Relaxed structures from a DFT study of the asymmetric 101° grain boundary (-1 -2 0)/(0 2 1) in C49 ZrSi2

They can include metastable forms and reference structures, such as a clean host or a free molecule. Learned potentials proposed many of the starting structures, and made any amorphous part.

A form of the boundary (144 Si and 72 Zr atoms), relaxed in r2SCAN:
216
Lattice="7.3544 0 0.0082 0 16.5851 -0.006 -1.8608 6.5848 29.9445" pbc="T T T"
Zr 2.757 10.604 0.137
Zr 6.434 10.604 0.137
Si 0.918 3.053 0.459
Si 4.596 3.053 0.459
Si 2.757 7.894 0.846
Si 6.435 7.894 0.846
Si 0.919 16.168 0.83
Si 4.596 16.168 0.83
Si 2.759 4.428 1.132
Si 6.436 4.428 1.132
Zr 0.922 13.438 1.551
Zr 4.599 13.438 1.551
Zr 2.756 1.504 1.75
Zr 6.434 1.504 1.75
Si 0.919 10.479 2.143
Si 4.597 10.479 2.143
Si 0.919 7.08 2.493
Si 4.597 7.08 2.493
Si 2.758 15.365 2.505
Si 6.436 15.365 2.505
Si 2.76 11.871 2.81
Si 6.437 11.871 2.81
Zr 0.921 4.335 3.123
Zr 4.598 4.335 3.123
Zr 2.758 8.982 3.503
Zr 6.435 8.982 3.503
Si 0.919 1.36 3.747
Si 4.596 1.36 3.747
Si 2.759 6.253 4.134
Si 6.436 6.253 4.134
Si 0.92 14.58 4.132
Si 4.597 14.58 4.132
Si 2.759 2.763 4.364
Si 6.436 2.763 4.364
Zr 0.921 11.763 4.793
Zr 4.598 11.763 4.794
Zr 2.757 16.486 5.154
Zr 6.434 16.486 5.154
Si 0.921 8.935 5.603
Si 4.598 8.935 5.603
Si 0.921 5.409 5.727
Si 4.598 5.409 5.727
Si 2.758 13.727 5.767
Si 6.436 13.727 5.768
Zr 0.92 2.734 6.271
Zr 4.598 2.734 6.271
Si 2.76 10.343 6.284
Si 6.437 10.343 6.284
Zr 2.759 7.288 6.817
Zr 6.436 7.288 6.817
Si 0.92 12.917 7.199
Si 4.597 12.918 7.199
Si 0.921 16.701 7.233
Si 4.598 16.702 7.232
Si 2.758 4.518 7.366
Si 6.435 4.518 7.366
Zr 0.922 10.186 8.327
Zr 4.599 10.186 8.327
Zr 2.761 14.801 8.329
Zr 6.438 14.801 8.329
Zr 2.761 18.311 8.629
Zr 6.438 18.31 8.629
Si 0.923 6.751 8.885
Si 4.6 6.751 8.885
Si 0.919 3.864 9.021
Si 4.596 3.864 9.021
Si 2.762 8.224 9.387
Si 6.439 8.224 9.387
Si 0.922 12.923 9.454
Si 4.599 12.923 9.453
Si 0.924 16.317 9.583
Si 4.6 16.316 9.584
Si 2.762 10.379 10.398
Si 6.439 10.379 10.398
Si 0.925 18.46 10.593
Si 4.602 18.46 10.593
Si 0.925 5.386 10.925
Si 4.602 5.386 10.925
Si 2.761 13.696 10.892
Si 6.439 13.696 10.892
Zr 0.925 8.184 11.478
Zr 4.603 8.184 11.478
Zr 2.762 16.402 11.63
Zr 6.44 16.402 11.63
Zr 2.764 3.462 11.831
Zr 6.442 3.462 11.831
Zr 0.924 11.769 11.861
Zr 4.601 11.769 11.861
Si 2.764 6.227 12.416
Si 6.441 6.227 12.416
Si 0.924 14.514 12.596
Si 4.601 14.514 12.596
Si 2.764 9.708 12.762
Si 6.441 9.708 12.762
Si 0.925 17.914 12.917
Si 4.602 17.914 12.917
Si 0.926 3.539 13.805
Si 4.603 3.539 13.805
Si 2.763 11.875 13.827
Si 6.44 11.874 13.827
Si 0.924 7.049 14.099
Si 4.602 7.049 14.099
Si 2.763 15.3 14.216
Si 6.44 15.3 14.216
Zr 0.925 9.77 14.785
Zr 4.602 9.77 14.785
Zr -0.914 18.044 14.9
Zr 2.763 18.044 14.908
Zr -0.913 5.115 15.041
Zr 2.764 5.115 15.041
Zr 0.925 13.389 15.164
Zr 4.602 13.389 15.164
Si -0.913 7.859 15.733
Si 2.764 7.859 15.733
Si 0.925 16.11 15.85
Si 4.603 16.11 15.85
Si -0.913 11.285 16.122
Si 2.764 11.285 16.122
Si 0.924 19.62 16.144
Si 4.601 19.62 16.144
Si 0.925 5.245 17.032
Si 4.602 5.245 17.032
Si -0.914 13.452 17.187
Si 2.763 13.452 17.187
Si 0.926 8.645 17.353
Si 4.603 8.645 17.353
Si -0.914 16.932 17.533
Si 2.763 16.932 17.533
Zr 0.926 11.39 18.088
Zr 4.603 11.39 18.088
Zr -0.915 19.697 18.118
Zr 2.763 19.697 18.118
Zr -0.913 6.757 18.319
Zr 2.765 6.757 18.319
Zr 0.924 14.975 18.471
Zr 4.602 14.975 18.471
Si 0.925 17.773 19.024
Si 4.602 17.773 19.024
Si -0.912 9.463 19.057
Si 2.766 9.463 19.057
Si 0.925 4.7 19.356
Si 4.602 4.7 19.356
Si -0.912 12.78 19.551
Si 2.765 12.78 19.551
Si 0.927 6.843 20.365
Si 4.604 6.842 20.366
Si 0.928 10.236 20.495
Si 4.605 10.236 20.495
Si -0.912 14.935 20.562
Si 2.765 14.935 20.562
Si 0.931 19.295 20.928
Si 4.609 19.295 20.928
Si 0.927 16.408 21.064
Si 4.604 16.408 21.064
Zr -0.911 4.849 21.32
Zr 2.766 4.848 21.32
Zr -0.911 8.358 21.62
Zr 2.766 8.358 21.62
Zr 0.928 12.973 21.622
Zr 4.605 12.973 21.622
Si -0.908 18.641 22.582
Si 2.769 18.641 22.583
Si 0.929 6.457 22.717
Si 4.606 6.458 22.716
Si 0.93 10.241 22.75
Si 4.607 10.242 22.75
Zr -0.909 15.871 23.132
Zr 2.768 15.871 23.131
Si -0.91 12.816 23.665
Si 2.767 12.816 23.665
Zr 0.929 20.425 23.677
Zr 4.607 20.425 23.677
Si -0.909 9.432 24.181
Si 2.769 9.432 24.182
Si 0.929 17.75 24.222
Si 4.606 17.75 24.222
Si 0.929 14.224 24.346
Si 4.606 14.224 24.346
Zr -0.907 6.673 24.795
Zr 2.77 6.673 24.795
Zr 0.929 11.396 25.155
Zr 4.606 11.396 25.156
Si -0.909 20.396 25.585
Si 2.768 20.396 25.585
Si 0.93 8.58 25.817
Si 4.608 8.58 25.817
Si -0.909 16.906 25.815
Si 2.768 16.906 25.815
Si 0.931 21.799 26.202
Si 4.608 21.799 26.202
Zr -0.908 14.177 26.446
Zr 2.769 14.177 26.446
Zr 0.929 18.824 26.826
Zr 4.606 18.824 26.826
Si -0.91 11.288 27.139
Si 2.767 11.288 27.139
Si -0.909 7.794 27.444
Si 2.769 7.794 27.444
Si 0.93 16.079 27.456
Si 4.608 16.079 27.456
Si 0.93 12.68 27.806
Si 4.608 12.68 27.806
Zr -0.907 21.655 28.198
Zr 2.771 21.655 28.198
Zr 0.928 9.721 28.398
Zr 4.606 9.721 28.398
Si -0.909 18.731 28.817
Si 2.768 18.731 28.817
Si 0.931 6.991 29.119
Si 4.608 6.991 29.119
Si -0.908 15.265 29.102
Si 2.77 15.265 29.102
Si 0.931 20.106 29.489
Si 4.609 20.107 29.489
Zr -0.907 12.555 29.812
Zr 2.77 12.555 29.812

A form of the boundary (148 Si and 74 Zr atoms), relaxed in r2SCAN:
222
Lattice="7.3544 0 0.0074 0 16.5851 -0.0043 1.9076 -1.9478 31.0391" pbc="T T T"
Si 6.461 12.434 0.002
Si 2.755 12.452 0.012
Si 0.92 0.693 0.338
Si 4.596 0.693 0.338
Zr 2.761 9.701 0.705
Zr 6.43 9.701 0.716
Zr 0.915 14.37 0.992
Zr 4.599 14.37 0.993
Si 2.75 6.771 1.301
Si 6.44 6.759 1.279
Si 2.758 3.307 1.647
Si 6.444 3.306 1.645
Si 0.912 11.663 1.628
Si 4.603 11.662 1.625
Si 0.912 8.121 2.001
Si 4.601 8.108 2.003
Zr 2.768 0.57 2.338
Zr 6.434 0.565 2.338
Zr 0.91 5.241 2.613
Zr 4.612 5.225 2.559
Si 2.755 14.276 3.034
Si 6.44 14.271 3.033
Si 0.924 2.525 3.243
Si 4.608 2.516 3.253
Si 2.728 10.841 3.251
Si 6.427 10.815 3.302
Si 4.602 15.624 3.732
Si 0.923 15.682 3.699
Zr 2.738 7.992 3.944
Zr 6.426 8.018 4.024
Zr 4.598 12.701 4.324
Zr 0.92 12.751 4.325
Si 4.532 9.93 4.626
Si 2.847 5.308 4.672
Si 6.363 5.336 4.718
Si 0.955 10.011 4.658
Si 2.781 1.682 4.926
Si 6.439 1.679 4.926
Si 0.943 6.368 5.6
Zr 2.737 15.535 5.687
Zr 6.47 15.51 5.687
Zr 0.938 3.637 5.812
Zr 4.621 3.658 5.844
Si 4.534 6.635 5.899
Si 0.935 1.004 6.393
Si 4.615 0.991 6.416
Si 5.895 8.94 6.466
Si 4.552 10.925 6.725
Si 0.952 11.262 6.697
Si 2.882 12.742 6.667
Si 6.317 12.693 6.659
Zr 1.087 8.621 6.911
Si 0.93 14.089 7.067
Si 2.789 4.075 7.782
Si 6.495 4.073 7.79
Si 3.141 7.718 8.058
Si 4.636 16.056 8.166
Si 0.964 -0.414 8.263
Si 6.424 7.726 8.415
Zr 2.804 10.634 8.801
Zr 6.462 10.614 8.763
Zr 4.641 2.249 8.937
Zr 0.97 2.262 8.944
Zr 0.994 5.838 8.94
Zr 4.67 5.759 9.032
Zr 2.752 14.2 9.073
Zr 6.51 14.203 9.075
Si 0.994 8.655 9.747
Si 2.822 0.342 9.794
Si 6.458 0.341 9.793
Si 4.623 8.651 9.768
Si 0.955 12.183 9.949
Si 4.638 12.246 9.89
Si 2.805 3.812 10.116
Si 6.497 3.798 10.12
Si 2.811 6.014 11.01
Si 6.507 5.986 11.032
Si 0.961 14.257 11.07
Si 4.638 14.261 11.061
Si 2.809 9.465 11.393
Si 6.507 9.467 11.381
Si 0.968 1.128 11.461
Si 4.645 1.136 11.469
Zr 0.973 3.879 12.125
Zr 4.648 3.879 12.128
Zr 2.807 12.19 12.054
Zr 6.478 12.192 12.056
Zr 0.973 7.523 12.328
Zr 4.656 7.52 12.34
Zr 2.808 15.787 12.376
Zr 6.478 15.787 12.378
Si 0.964 10.27 13.023
Si 4.65 10.267 13.026
Si 2.807 1.955 13.077
Si 6.485 1.954 13.078
Si 2.808 5.449 13.367
Si 6.489 5.435 13.381
Si 0.965 13.688 13.388
Si 4.644 13.692 13.39
Si 0.967 -0.703 14.36
Si 4.644 -0.702 14.361
Si 2.807 7.609 14.351
Si 6.491 7.601 14.356
Si 0.972 2.753 14.719
Si 4.648 2.754 14.715
Si 2.811 11.059 14.664
Si 6.484 11.061 14.667
Zr 0.97 5.489 15.404
Zr 4.646 5.491 15.4
Zr 2.808 13.795 15.378
Zr 6.484 13.799 15.38
Zr 0.968 9.14 15.626
Zr 4.647 9.138 15.637
Zr 2.809 0.831 15.657
Zr 6.485 0.834 15.659
Si 4.645 11.875 16.321
Si 8.321 11.876 16.318
Si 2.809 3.568 16.369
Si 6.482 3.57 16.373
Si 2.803 7.028 16.681
Si 6.486 7.021 16.685
Si 4.649 15.331 16.676
Si 8.326 15.333 16.676
Si 4.649 0.937 17.647
Si 8.328 0.941 17.649
Si 2.804 9.195 17.655
Si 6.485 9.181 17.67
Si 4.643 4.362 18.01
Si 8.329 4.36 18.014
Si 2.808 12.676 17.959
Si 6.486 12.675 17.959
Zr 2.815 -1.157 18.658
Zr 6.486 -1.157 18.66
Zr 4.637 7.109 18.696
Zr 8.32 7.106 18.708
Zr 4.645 10.75 18.909
Zr 8.321 10.75 18.912
Zr 2.815 2.438 18.981
Zr 6.487 2.44 18.983
Si 6.484 5.164 19.644
Si 4.648 13.493 19.568
Si 8.325 13.501 19.576
Si 2.787 5.163 19.656
Si 4.656 0.368 19.975
Si 8.332 0.372 19.967
Si 2.786 8.643 20.004
Si 6.482 8.615 20.026
Si 2.796 10.831 20.916
Si 6.488 10.818 20.921
Si 4.655 2.383 21.147
Si 8.338 2.447 21.088
Si 2.835 14.288 21.243
Si 6.471 14.287 21.243
Si 4.67 5.978 21.269
Si 8.299 5.974 21.29
Zr 2.783 0.427 21.962
Zr 6.541 0.43 21.964
Zr 4.624 8.871 22.004
Zr 8.299 8.792 22.097
Zr 4.652 12.38 22.1
Zr 8.323 12.367 22.092
Zr 6.489 3.995 22.236
Zr 2.831 4.015 22.274
Si 2.869 6.903 22.622
Si 8.33 15.043 22.773
Si 4.657 -1.427 22.871
Si 6.152 6.912 22.979
Si 2.798 10.556 23.247
Si 6.504 10.554 23.254
Si 8.363 0.54 23.97
Zr 8.206 6.008 24.125
Si 8.341 3.367 24.339
Si 4.742 3.705 24.312
Si 2.976 1.937 24.378
Si 6.411 1.887 24.369
Si 3.399 5.69 24.571
Si 4.678 13.639 24.621
Si 8.358 13.625 24.644
Si 4.759 7.994 25.137
Zr 4.672 10.971 25.192
Zr 8.355 10.992 25.224
Zr 2.823 -0.88 25.349
Zr 6.556 -0.905 25.349
Si 8.35 8.261 25.436
Si 6.513 12.947 26.11
Si 2.854 12.95 26.11
Si 2.931 9.293 26.318
Si 8.338 4.618 26.378
Si 4.762 4.7 26.411
Si 6.446 9.322 26.364
Zr 4.695 1.928 26.712
Zr 8.373 1.878 26.711
Zr 2.868 6.611 27.012
Zr 6.555 6.637 27.092
Si 8.37 -1.053 27.338
Si 4.692 -0.995 27.305
Si 2.866 3.814 27.735
Si 6.565 3.789 27.786
Si 4.685 12.114 27.784
Si 8.369 12.105 27.794
Si 2.853 0.358 28.003
Si 6.538 0.353 28.002
Zr 8.383 9.388 28.424
Zr 4.681 9.404 28.477
Zr 2.859 14.064 28.699
Zr 6.525 14.06 28.699
Si 4.692 6.521 29.034
Si 8.381 6.509 29.036
Si 4.691 2.967 29.411
Si 8.381 2.966 29.409
Si 2.85 11.323 29.391
Si 6.535 11.322 29.39
Si 6.543 7.858 29.736
Si 2.853 7.871 29.757
Zr 4.694 0.259 30.043
Zr 8.378 0.259 30.045
Zr 2.863 4.929 30.321
Zr 6.532 4.929 30.331
Si 4.697 13.936 30.699
Si 8.373 13.937 30.698
Si 2.832 2.196 31.035
Si 6.538 2.177 31.025

A form of the boundary (156 Si and 78 Zr atoms), relaxed in r2SCAN:
234
Lattice="7.3544 0 0.0042 0 16.5851 -0.0105 0.0308 -2.672 32.6718" pbc="T T T"
Zr 2.758 2.336 0.142
Zr 6.433 2.338 0.146
Si 0.92 11.332 0.469
Si 4.599 11.336 0.467
Si 0.914 7.88 0.83
Si 4.598 7.881 0.831
Si 2.757 16.182 0.816
Si 6.438 16.178 0.819
Si 2.759 12.71 1.154
Si 6.436 12.712 1.155
Zr 0.915 5.146 1.544
Zr 4.6 5.145 1.541
Zr 2.76 9.809 1.792
Zr 6.436 9.81 1.796
Si 0.917 2.217 2.134
Si 4.594 2.23 2.153
Si 2.756 7.102 2.453
Si 6.439 7.106 2.455
Si 0.925 15.342 2.465
Si 4.596 15.343 2.466
Si 2.753 3.574 2.86
Si 6.438 3.573 2.86
Zr 0.916 12.594 3.151
Zr 4.605 12.595 3.15
Zr 2.75 0.685 3.423
Zr 6.445 0.671 3.395
Si 0.927 9.724 3.838
Si 4.592 9.728 3.841
Si 0.92 6.264 4.135
Si 4.568 6.283 4.092
Si 2.758 14.544 4.058
Si 6.44 14.54 4.067
Si 2.76 11.133 4.515
Si 6.44 11.073 4.541
Zr 4.584 3.441 4.818
Zr 0.907 3.459 4.885
Zr 2.765 8.206 5.142
Zr 6.442 8.173 5.135
Si 0.893 0.727 5.501
Si 4.632 0.705 5.468
Si 6.39 5.412 5.456
Si 2.789 5.459 5.508
Si 0.918 13.7 5.744
Si 4.61 13.702 5.742
Si 2.788 1.801 6.49
Si 6.397 1.95 6.534
Zr 0.946 10.955 6.499
Zr 4.574 10.979 6.497
Zr 2.765 15.649 6.634
Zr 6.447 15.664 6.65
Si 2.766 13.025 7.215
Si 6.445 13.014 7.232
Si 0.163 4.303 7.368
Si 6.426 6.466 7.542
Si 2.781 6.724 7.521
Si 0.807 8.188 7.476
Si 4.711 8.209 7.486
Zr 2.853 4.075 7.777
Si 2.766 9.575 7.904
Si 5.383 3.447 8.404
Si 0.944 -0.451 8.597
Si 4.611 -0.432 8.588
Si 6.458 11.519 9
Si 2.787 11.648 9.109
Si 0.914 3.249 9.362
Zr 0.934 6.12 9.599
Zr 4.635 6.137 9.602
Zr 2.775 1.291 9.727
Zr 6.455 14.302 9.749
Zr 6.472 1.263 9.814
Zr 2.787 14.321 9.763
Zr 0.98 9.681 9.907
Zr 4.575 9.675 9.904
Si 2.834 4.166 10.576
Si 6.408 4.158 10.58
Si 0.921 12.399 10.626
Si 4.64 12.4 10.628
Si 6.46 7.726 10.734
Si 2.782 7.663 10.785
Si 0.951 -0.697 10.918
Si 4.622 -0.692 10.915
Si 0.957 1.494 11.819
Si 4.613 1.529 11.778
Si 2.782 9.739 11.907
Si 6.458 9.748 11.896
Si 0.966 4.959 12.184
Si 4.628 4.961 12.207
Si 2.783 13.193 12.287
Si 6.462 13.202 12.295
Zr 2.784 -0.639 12.922
Zr 6.46 -0.638 12.927
Zr 0.943 7.685 12.892
Zr 4.623 7.679 12.888
Zr 2.785 3.019 13.134
Zr 6.461 3.015 13.135
Zr 0.939 11.267 13.218
Zr 4.622 11.267 13.217
Si 2.774 5.762 13.846
Si 6.468 5.76 13.846
Si 0.943 14.018 13.898
Si 4.622 14.023 13.898
Si 4.62 0.948 14.14
Si 0.945 0.928 14.166
Si 2.78 9.169 14.234
Si 6.459 9.177 14.231
Si 0.947 3.099 15.136
Si 4.62 3.104 15.133
Si 2.782 11.357 15.215
Si 6.459 11.361 15.213
Si 0.945 6.547 15.492
Si 4.624 6.546 15.491
Si 2.785 14.823 15.526
Si 6.457 14.823 15.523
Zr 2.786 0.991 16.174
Zr 6.46 0.99 16.176
Zr 0.942 9.269 16.235
Zr 4.621 9.265 16.233
Zr 2.783 4.627 16.437
Zr 6.461 4.623 16.435
Zr 0.944 12.902 16.494
Zr 4.618 12.902 16.496
Si 0.946 -0.931 17.148
Si 4.619 -0.93 17.144
Si 2.78 7.346 17.179
Si 6.458 7.345 17.178
Si 0.945 2.532 17.457
Si 4.622 2.536 17.455
Si 2.784 10.789 17.537
Si 6.457 10.794 17.534
Si 0.945 4.715 18.439
Si 4.624 4.723 18.436
Si 2.784 12.945 18.531
Si 6.458 12.965 18.504
Si 2.782 -0.13 18.772
Si 6.461 -0.126 18.773
Si 0.936 8.133 18.824
Si 4.63 8.131 18.824
Zr 2.781 2.626 19.453
Zr 6.465 2.626 19.453
Zr 0.943 10.877 19.535
Zr 4.619 10.873 19.536
Zr 0.944 14.531 19.743
Zr 4.62 14.532 19.748
Zr 2.781 6.213 19.782
Zr 6.461 6.208 19.778
Si 0.942 0.691 20.375
Si 4.62 0.699 20.383
Si 2.776 8.931 20.463
Si 6.438 8.934 20.487
Si 0.946 4.144 20.774
Si 4.622 4.153 20.763
Si 2.791 12.364 20.892
Si 6.447 12.399 20.851
Si 2.782 14.584 21.755
Si 6.453 14.589 21.753
Si 0.944 6.166 21.936
Si 4.622 6.229 21.885
Si 2.764 1.493 22.042
Si 6.483 1.493 22.044
Si 0.996 9.735 22.09
Si 4.57 9.726 22.094
Zr 2.829 4.218 22.766
Zr 6.423 4.212 22.763
Zr 0.949 -0.409 22.921
Zr 4.617 -0.428 22.907
Zr 0.932 12.629 22.856
Zr 4.629 12.601 22.943
Zr 2.769 7.756 23.068
Zr 6.47 7.772 23.071
Si 6.49 10.643 23.308
Si 4.617 2.244 23.561
Si 0.946 2.374 23.67
Si 2.793 14.324 24.082
Si 6.46 14.343 24.073
Si 2.02 10.446 24.266
Si 4.638 4.317 24.767
Zr 4.551 9.818 24.893
Si 4.623 7.169 25.149
Si 0.978 7.426 25.128
Si 2.693 5.683 25.184
Si 6.597 5.705 25.194
Si 7.241 9.59 25.302
Si 0.959 0.878 25.439
Si 4.638 0.867 25.455
Zr 0.957 -1.772 26.02
Zr 4.639 -1.756 26.036
Si 1.007 11.942 26.136
Zr 2.83 2.914 26.173
Zr 6.457 2.937 26.171
Si 4.616 12.092 26.18
Si 2.793 0.19 26.928
Si 6.486 0.192 26.926
Si 4.614 8.434 27.162
Si 1.014 8.481 27.214
Si 2.772 13.188 27.202
Si 6.511 13.165 27.169
Zr 0.962 5.72 27.535
Zr 4.639 5.686 27.528
Zr 6.496 10.433 27.785
Zr 2.82 10.451 27.852
Si 0.964 2.819 28.129
Si 4.644 2.759 28.155
Si 6.484 7.628 28.535
Si 4.646 -0.651 28.612
Si 0.964 -0.648 28.603
Si 2.836 7.61 28.578
Si 2.812 4.165 28.829
Si 6.477 4.169 28.832
Zr 4.654 13.208 29.247
Zr 0.959 13.221 29.275
Zr 2.799 1.297 29.52
Zr 6.488 1.299 29.52
Si 0.965 10.319 29.81
Si 4.651 10.319 29.81
Si 2.808 -1.45 30.204
Si 6.479 -1.45 30.205
Si 0.965 6.787 30.215
Si 4.648 6.79 30.217
Si 2.81 11.663 30.517
Si 6.487 11.676 30.536
Zr 0.967 4.082 30.874
Zr 4.644 4.084 30.878
Zr 2.804 8.747 31.129
Zr 6.488 8.746 31.126
Si 0.967 1.181 31.515
Si 4.644 1.183 31.517
Si 2.806 6.011 31.839
Si 6.489 6.013 31.84
Si 0.966 -2.286 31.851
Si 4.647 -2.29 31.854
Si 2.805 2.557 32.203
Si 6.484 2.56 32.202
Zr 0.971 11.554 32.524
Zr 4.646 11.556 32.528

A form of the boundary (152 Si and 76 Zr atoms), relaxed in r2SCAN:
228
Lattice="7.3544 0 -0.0017 0 16.5851 0.0042 0.0046 6.3091 31.5058" pbc="T T T"
Si 0.919 4.19 0.131
Si 4.596 4.19 0.131
Si 2.758 8.996 0.323
Si 6.435 8.996 0.323
Zr 0.919 1.443 0.761
Zr 4.597 1.443 0.761
Zr 2.758 6.105 1.072
Zr 6.435 6.105 1.072
Si 0.92 15.103 1.238
Si 4.597 15.103 1.238
Si 0.92 11.569 1.554
Si 4.597 11.569 1.554
Si 2.758 3.392 1.745
Si 6.435 3.392 1.745
Si 2.758 16.437 1.948
Si 6.435 16.437 1.948
Zr 0.919 8.876 2.352
Zr 4.596 8.876 2.352
Zr 2.757 13.495 2.426
Zr 6.435 13.495 2.426
Si 0.919 5.955 3.146
Si 4.596 5.955 3.146
Si 2.758 10.804 3.238
Si 6.435 10.804 3.238
Si 0.92 2.502 3.396
Si 4.597 2.502 3.396
Si 2.757 7.373 3.729
Si 6.434 7.373 3.729
Zr 0.92 16.269 3.889
Zr 4.597 16.269 3.889
Si 0.918 13.304 4.365
Si 4.595 13.304 4.364
Zr 2.758 4.395 4.507
Zr 6.435 4.395 4.507
Si 2.759 1.603 4.75
Si 6.436 1.603 4.75
Si 0.919 10.017 4.966
Si 4.596 10.017 4.967
Si 2.758 14.618 5.13
Si 6.435 14.618 5.13
Zr 0.919 7.351 5.713
Zr 4.596 7.351 5.713
Zr 2.756 11.976 5.855
Zr 6.433 11.976 5.855
Si 2.757 9.349 6.498
Si 6.435 9.349 6.498
Si 0.919 4.222 6.837
Si 4.596 4.222 6.837
Si 2.756 2.623 6.856
Si 6.434 2.623 6.856
Zr 2.757 16.534 6.896
Zr 6.435 16.534 6.896
Si 0.919 14.48 6.959
Si 4.597 14.48 6.959
Si 2.757 5.84 7.118
Si 6.434 5.84 7.118
Si 0.919 12.349 7.975
Si 4.596 12.349 7.975
Si 2.758 7.894 8.378
Si 6.436 7.894 8.378
Si 0.917 16.037 8.781
Si 4.595 16.037 8.781
Zr 0.918 2.242 8.974
Zr 4.595 2.242 8.974
Zr 2.757 10.59 9.083
Zr 6.435 10.59 9.083
Zr 0.918 5.883 9.168
Zr 4.596 5.884 9.168
Zr 2.757 14.086 9.353
Zr 6.434 14.086 9.353
Si 0.918 8.628 9.942
Si 4.596 8.628 9.942
Si 2.757 3.873 10.123
Si 6.434 3.873 10.123
Si 2.756 16.964 10.073
Si 6.433 16.964 10.073
Si 0.918 12.051 10.377
Si 4.596 12.051 10.377
Si 2.757 5.936 11.234
Si 6.434 5.936 11.234
Si 0.918 14.249 11.333
Si 4.595 14.249 11.333
Si 2.757 9.427 11.64
Si 6.434 9.427 11.64
Si 0.919 17.754 11.692
Si 4.596 17.754 11.692
Zr 0.918 3.88 12.264
Zr 4.595 3.88 12.264
Zr 2.757 12.165 12.367
Zr 6.434 12.165 12.367
Zr 0.92 7.483 12.537
Zr 4.597 7.483 12.537
Zr 2.756 15.799 12.619
Zr 6.434 15.799 12.619
Si 0.918 10.229 13.273
Si 4.595 10.229 13.273
Si 2.757 18.556 13.291
Si 6.434 18.556 13.291
Si 2.758 5.389 13.585
Si 6.435 5.389 13.585
Si 0.917 13.698 13.663
Si 4.595 13.698 13.663
Si 2.757 7.568 14.552
Si 6.434 7.568 14.552
Si 0.918 15.885 14.619
Si 4.595 15.885 14.619
Si 2.757 11.04 14.933
Si 6.435 11.04 14.933
Si 0.917 19.345 14.927
Si 4.595 19.345 14.927
Zr 0.918 5.478 15.608
Zr 4.595 5.478 15.608
Zr 2.757 13.795 15.653
Zr 6.434 13.795 15.653
Zr 0.918 9.107 15.851
Zr 4.595 9.107 15.851
Zr 2.757 17.424 15.896
Zr 6.434 17.424 15.896
Si 2.757 3.557 16.578
Si 6.435 3.557 16.578
Si 0.917 11.862 16.571
Si 4.594 11.862 16.571
Si 2.757 7.017 16.886
Si 6.434 7.017 16.886
Si 0.918 15.334 16.952
Si 4.595 15.334 16.952
Si 2.757 9.204 17.841
Si 6.434 9.204 17.841
Si 0.917 17.514 17.919
Si 4.594 17.514 17.919
Si 0.918 4.347 18.213
Si 4.595 4.347 18.213
Si 2.757 12.673 18.231
Si 6.434 12.673 18.231
Zr 0.918 7.103 18.885
Zr 4.595 7.103 18.885
Zr 2.755 15.419 18.967
Zr 6.432 15.419 18.967
Zr 0.918 10.737 19.137
Zr 4.595 10.737 19.137
Zr 2.756 19.022 19.24
Zr 6.434 19.022 19.24
Si 2.756 5.148 19.812
Si 6.433 5.148 19.812
Si 0.918 13.475 19.864
Si 4.595 13.475 19.864
Si 2.757 8.654 20.171
Si 6.434 8.654 20.171
Si 0.918 16.966 20.27
Si 4.595 16.966 20.27
Si 2.756 10.851 21.128
Si 6.433 10.851 21.128
Si 0.919 5.938 21.431
Si 4.596 5.938 21.431
Si 0.918 19.029 21.381
Si 4.595 19.029 21.381
Si 2.756 14.274 21.562
Si 6.433 14.274 21.562
Zr 0.918 8.816 22.151
Zr 4.595 8.816 22.151
Zr 2.756 17.019 22.336
Zr 6.434 17.019 22.336
Zr 0.917 12.312 22.421
Zr 4.595 12.312 22.421
Zr 2.757 20.66 22.53
Zr 6.434 20.66 22.53
Si 2.757 6.865 22.724
Si 6.434 6.865 22.724
Si 0.916 15.009 23.126
Si 4.594 15.009 23.126
Si 2.756 10.553 23.529
Si 6.433 10.553 23.529
Si 0.918 17.063 24.387
Si 4.595 17.063 24.387
Si 2.755 8.422 24.545
Si 6.433 8.422 24.545
Zr 0.917 6.369 24.609
Zr 4.595 6.369 24.609
Si 0.918 20.279 24.648
Si 4.595 20.279 24.648
Si 2.756 18.68 24.667
Si 6.433 18.68 24.667
Si 0.917 13.553 25.007
Si 4.594 13.553 25.007
Zr 0.919 10.926 25.65
Zr 4.596 10.926 25.65
Zr 2.756 15.551 25.792
Zr 6.433 15.551 25.792
Si 0.917 8.284 26.374
Si 4.594 8.284 26.374
Si 2.756 12.885 26.538
Si 6.433 12.885 26.538
Si 0.916 21.299 26.754
Si 4.593 21.299 26.754
Zr 0.917 18.507 26.997
Zr 4.594 18.507 26.997
Si 2.757 9.598 27.14
Si 6.434 9.598 27.14
Zr 2.754 6.633 27.615
Zr 6.432 6.633 27.615
Si 0.918 15.529 27.775
Si 4.595 15.529 27.775
Si 2.755 20.4 28.108
Si 6.432 20.4 28.108
Si 0.916 12.099 28.266
Si 4.594 12.099 28.266
Si 2.755 16.948 28.358
Si 6.433 16.948 28.358
Zr 0.917 9.407 29.079
Zr 4.594 9.407 29.079
Zr 2.755 14.026 29.152
Zr 6.433 14.026 29.152
Si 0.917 6.465 29.556
Si 4.594 6.465 29.556
Si 0.917 19.51 29.759
Si 4.594 19.51 29.759
Si 2.755 11.333 29.95
Si 6.432 11.333 29.95
Si 2.755 7.799 30.266
Si 6.432 7.799 30.266
Zr 0.917 16.797 30.433
Zr 4.594 16.797 30.433
Zr 2.755 21.459 30.743
Zr 6.432 21.459 30.743
Si 0.917 13.906 31.181
Si 4.594 13.906 31.181
Si 2.756 18.712 31.373
Si 6.433 18.712 31.373
